Relaxed structures: Fm-3m ScN(100) on R-3m NaScO2(10-14)

2 cells of ScN(100) on 1 of NaScO2(10-14), with [011] along [1-210]; the film is strained by +1.7% and −0.9% in the plane and +0.1% along its normal. The learned potential PET-MAD placed the film on the substrate, for up to three pairs of terminations. DFT then relaxed up to 6 Å on each side of the interface, with the rest of the substrate held and the rest of the film rigid, and the same atoms of each slab alone.

The interface (20 N, 8 Na, 16 O and 28 Sc atoms), relaxed in r2SCAN+rVV10:
72
Lattice="3.155 0 0 0 6.4756 0 0 0 51.2" pbc="T T F"
Na 1.578 2.211 6.526
O 3.153 4.053 6.562
O 0.001 0.351 6.783
Sc 1.576 5.35 6.756
O 1.577 5.541 8.781
Sc 3.154 0.523 8.875
Na 3.154 3.714 8.912
O 1.578 1.916 9.033
O 0 0.598 11.017
Sc 1.577 2.028 11.146
Na 1.577 5.265 11.146
O 0 3.458 11.274
O 1.577 2.135 13.276
Na 0 0.327 13.405
Sc 0 3.565 13.405
O 1.577 4.995 13.533
O 0 3.672 15.535
Na 1.577 1.864 15.664
Sc 1.577 5.102 15.664
O 0 0.056 15.792
O 1.577 5.209 17.794
Sc 0 0.161 17.922
Na 0 3.391 17.916
O 1.578 1.58 18.057
O 0 0.269 20.035
Na 1.578 4.915 20.148
Sc 1.578 1.698 20.179
O 0 3.093 20.292
Na 0.001 6.44 22.329
O 1.578 1.796 22.358
Sc 0.001 3.28 22.442
O 1.578 4.653 22.493
Sc 1.578 1.569 24.642
N 0.001 3.21 24.615
Sc 1.578 4.888 24.649
N 0.001 6.468 24.707
N 1.578 1.614 26.866
Sc 0.001 3.224 26.867
N 1.578 4.833 26.873
Sc 0.001 6.464 26.884
Sc 1.578 1.609 29.112
N 0.001 3.224 29.11
Sc 1.578 4.841 29.112
N 0.001 6.463 29.116
N 1.578 1.606 31.346
Sc 0.001 3.225 31.346
N 1.578 4.844 31.346
Sc 0.001 6.463 31.346
Sc 1.578 1.606 33.6
N 0.001 3.225 33.6
Sc 1.578 4.844 33.6
N 0.001 6.463 33.6
N 1.578 1.606 35.854
Sc 0.001 3.225 35.854
N 1.578 4.844 35.854
Sc 0.001 6.463 35.854
Sc 1.578 1.606 38.107
N 0.001 3.225 38.107
Sc 1.578 4.844 38.107
N 0.001 6.463 38.107
N 1.578 1.606 40.361
Sc 0.001 3.225 40.361
N 1.578 4.844 40.361
Sc 0.001 6.463 40.361
Sc 1.581 1.607 42.577
N 3.154 3.224 42.592
Sc 1.581 4.845 42.577
N 3.154 6.462 42.592
Sc 0.001 3.224 44.745
Sc 0.001 6.462 44.745
N 1.578 1.605 44.773
N 1.578 4.843 44.773

The strained slab of Fm-3m ScN(100) alone (20 N and 20 Sc atoms), relaxed in r2SCAN+rVV10:
40
Lattice="3.155 0 0 0 6.4756 0 0 0 33.6" pbc="T T F"
N 0.003 0.005 6.747
N 0.003 3.243 6.747
Sc 1.581 1.623 6.754
Sc 1.581 4.861 6.754
Sc 0.003 0.005 8.928
N 1.581 1.624 8.922
Sc 0.003 3.242 8.928
N 1.581 4.862 8.922
N 0.003 0.005 11.168
Sc 1.581 1.623 11.169
N 0.003 3.243 11.168
Sc 1.581 4.861 11.169
Sc 0.003 0.005 13.4
N 1.581 1.624 13.4
Sc 0.003 3.243 13.4
N 1.581 4.862 13.4
N 0.003 0.005 15.653
Sc 1.581 1.624 15.653
N 0.003 3.243 15.653
Sc 1.581 4.862 15.653
Sc 0.003 0.005 17.907
N 1.581 1.624 17.907
Sc 0.003 3.243 17.907
N 1.581 4.862 17.907
N 0.003 0.005 20.161
Sc 1.581 1.624 20.161
N 0.003 3.243 20.161
Sc 1.581 4.862 20.161
Sc 0.003 0.005 22.414
N 1.581 1.624 22.414
Sc 0.003 3.243 22.414
N 1.581 4.862 22.414
N 0.001 0.003 24.646
Sc 1.584 1.624 24.63
N 0.001 3.241 24.646
Sc 1.584 4.862 24.63
Sc 0.003 0.003 26.798
N 1.581 1.622 26.826
Sc 0.003 3.241 26.798
N 1.581 4.86 26.826
